Relaxed structures: La3NOS2

Films of La3NOS2 were cut with (100) or (110) faces. Each has the bulk's composition, and bare surfaces. Indices refer to the conventional cell of the ordered crystal (C2/m). The in-plane lattice was held at the bulk's, and all atoms relaxed.

La3NOS2 (C2/m), relaxed in HSE06:
{"group": "C2/m", "cell": {"a": 15.851, "b": 4.076, "c": 10.053, "beta": 98.02}, "sites": [["La", "4i", 0.0454, 0, 0.2686], ["La", "4i", 0.1142, 0.5, 0.9512], ["La", "4i", 0.2005, 0, 0.671], ["N", "4i", 0.1007, 0, 0.8103], ["O", "4i", 0.0341, 0.5, 0.143], ["S", "4i", 0.1315, 0.5, 0.4758], ["S", "4i", 0.2113, 0, 0.1553]]}

La3NOS2 (C2/m), relaxed in r2SCAN+D3(BJ):
{"group": "C2/m", "cell": {"a": 15.787, "b": 4.076, "c": 9.994, "beta": 97.3}, "sites": [["La", "4i", 0.0429, 0, 0.2718], ["La", "4i", 0.1152, 0.5, 0.9529], ["La", "4i", 0.203, 0, 0.6703], ["N", "4i", 0.1026, 0, 0.8113], ["O", "4i", 0.0331, 0.5, 0.1447], ["S", "4i", 0.1294, 0.5, 0.4786], ["S", "4i", 0.2097, 0, 0.1557]]}

The (100) surface of La3NOS2 (C2/m), 7.8 Å film, relaxed in HSE06:
14
Lattice="4.0748 0 0 0 10.0825 0 0 0 19.5257" pbc="T T F"
S 2.037 8.18 6.684
La 2.037 2.884 6.853
S 0 4.432 7.868
La 0 9.651 7.956
N 2.037 1.262 8.087
La 2.037 6.51 8.94
O 0 7.684 9.299
O 0 0.323 10.227
La 2.037 1.496 10.586
N 2.037 6.745 11.439
La 0 8.438 11.57
S 0 3.574 11.658
La 2.037 5.123 12.672
S 2.037 9.909 12.842

The (100) surface of La3NOS2 (C2/m), 7.8 Å film, relaxed in PBEsol:
14
Lattice="4.043 0 0 0 9.9434 0 0 0 19.5257" pbc="T T F"
La 2.022 2.812 6.755
S 2.022 7.697 6.85
N 2.022 1.084 7.858
La 0 9.347 7.912
S 0 4.083 8.086
La 2.022 6.272 9.216
O 0 7.498 9.452
O 0 0.398 10.073
La 2.022 1.624 10.309
S 0 3.813 11.44
La 0 8.492 11.614
N 2.022 6.812 11.668
S 2.022 0.198 12.676
La 2.022 5.084 12.771

The (100) surface of La3NOS2 (C2/m), 7.8 Å film, relaxed in r2SCAN:
14
Lattice="4.0911 0 0 0 10.0661 0 0 0 19.5257" pbc="T T F"
La 2.046 2.867 6.768
S 2.046 7.949 6.756
N 2.046 1.18 7.93
La 0 9.536 7.912
S 0 4.285 7.97
La 2.046 6.413 9.095
O 0 7.625 9.39
O 0 0.369 10.136
La 2.046 1.58 10.43
S 0 3.708 11.556
N 2.046 6.813 11.596
La 0 8.524 11.614
S 2.046 0.044 12.769
La 2.046 5.126 12.758

The (100) surface of La3NOS2 (C2/m), 7.8 Å film, relaxed in r2SCAN+D3(BJ):
14
Lattice="4.0765 0 0 0 9.9802 0 0 0 19.5257" pbc="T T F"
La 2.038 2.816 6.701
S 2.038 7.685 6.829
N 2.038 1.088 7.797
La 0 9.361 7.886
S 0 4.093 8.062
La 2.038 6.279 9.238
O 0 7.518 9.472
O 0 0.407 10.054
La 2.038 1.646 10.287
S 0 3.832 11.464
La 0 8.544 11.64
N 2.038 6.837 11.728
S 2.038 0.24 12.697
La 2.038 5.109 12.825

The (110) surface of La3NOS2 (C2/m), 7.8 Å film, relaxed in HSE06:
28
Lattice="10.0826 -0.0751 0 -1.0988 8.1155 0 0 0 20.5659" pbc="T T F"
S 4.132 1.312 6.95
La 9.377 1.293 7.178
S 7.898 3.712 7.442
O -1.011 7.468 7.5
La 2.841 3.936 7.647
La 6.886 6.303 8.148
N 1.392 5.36 8.219
La 1.253 7.627 8.403
N 7.859 0.502 8.581
La 6.102 1.92 8.9
S 1.148 2.204 9.185
S 4.727 4.52 9.637
La -0.274 4.748 9.724
O 7.716 6.032 10.112
O 0.192 7.033 10.454
La 9.281 0.202 10.842
S 4.28 0.43 10.929
S 7.859 2.746 11.38
La 2.905 3.029 11.666
N 1.148 4.448 11.985
La 6.655 5.439 12.163
N 6.516 7.705 12.346
La 1.022 6.763 12.417
La 6.166 1.014 12.919
S 1.109 1.238 13.124
O 8.92 5.598 13.066
La -0.371 3.657 13.387
S 4.875 3.638 13.616

The (110) surface of La3NOS2 (C2/m), 7.8 Å film, relaxed in PBEsol:
28
Lattice="9.9434 -0.0127 0 -1.034 8.0221 0 0 0 20.5659" pbc="T T F"
S 4.137 1.281 6.996
La 9.304 1.341 7.195
S 7.814 3.716 7.493
O -0.933 7.349 7.535
La 2.859 3.872 7.633
La 6.817 6.3 8.137
N 1.417 5.282 8.238
La 1.341 7.537 8.454
N 7.799 0.567 8.624
La 6.044 1.96 8.955
S 1.178 2.172 9.19
S 4.683 4.532 9.644
La -0.254 4.687 9.733
O 7.629 6.026 10.105
O 0.25 6.949 10.461
La 9.168 0.265 10.833
S 4.23 0.42 10.922
S 7.735 2.78 11.376
La 2.869 2.993 11.611
N 1.115 4.385 11.942
La 6.538 5.437 12.112
N 6.463 7.692 12.328
La 1.062 6.674 12.429
La 6.054 1.08 12.933
O 8.812 5.626 13.031
S 1.1 1.236 13.073
La -0.391 3.611 13.371
S 4.776 3.671 13.569

The (110) surface of La3NOS2 (C2/m), 7.8 Å film, relaxed in r2SCAN:
28
Lattice="10.0661 -0.019 0 -1.0517 8.1308 0 0 0 20.5659" pbc="T T F"
S 4.169 1.306 6.945
La 9.386 1.334 7.165
S 7.91 3.771 7.44
O -0.951 7.465 7.52
La 2.863 3.94 7.611
La 6.884 6.37 8.135
N 1.428 5.369 8.212
La 1.335 7.642 8.421
N 7.859 0.556 8.588
La 6.112 1.976 8.918
S 1.17 2.206 9.179
S 4.725 4.581 9.632
La -0.256 4.765 9.718
O 7.724 6.099 10.103
O 0.244 7.045 10.463
La 9.276 0.249 10.848
S 4.295 0.432 10.934
S 7.85 2.808 11.387
La 2.908 3.037 11.647
N 1.161 4.457 11.978
La 6.633 5.502 12.144
La 1.085 6.774 12.43
N 6.54 7.775 12.354
La 6.157 1.073 12.955
O 8.92 5.679 13.045
S 1.111 1.242 13.126
La -0.366 3.679 13.401
S 4.851 3.707 13.621

The (110) surface of La3NOS2 (C2/m), 7.8 Å film, relaxed in r2SCAN+D3(BJ):
28
Lattice="9.9796 0.0305 0 -1.0028 8.0875 0 0 0 20.5659" pbc="T T F"
S 4.185 1.263 6.941
La 9.317 1.374 7.163
S 7.834 3.806 7.438
O -0.898 7.416 7.516
La 2.87 3.91 7.584
La 6.82 6.395 8.146
N 1.437 5.322 8.185
La 1.384 7.589 8.417
N 7.811 0.612 8.618
La 6.066 2.015 8.94
S 1.186 2.184 9.171
S 4.679 4.612 9.636
La -0.239 4.735 9.713
O 7.671 6.12 10.107
O 0.293 7.001 10.459
La 9.207 0.299 10.853
S 4.288 0.422 10.93
S 7.781 2.85 11.395
La 2.902 3.019 11.625
N 1.157 4.422 11.948
La 6.581 5.533 12.149
La 1.144 6.726 12.42
N 6.528 7.8 12.381
La 6.097 1.124 12.982
S 1.133 1.228 13.128
O 8.862 5.706 13.05
La -0.35 3.66 13.403
S 4.782 3.771 13.625
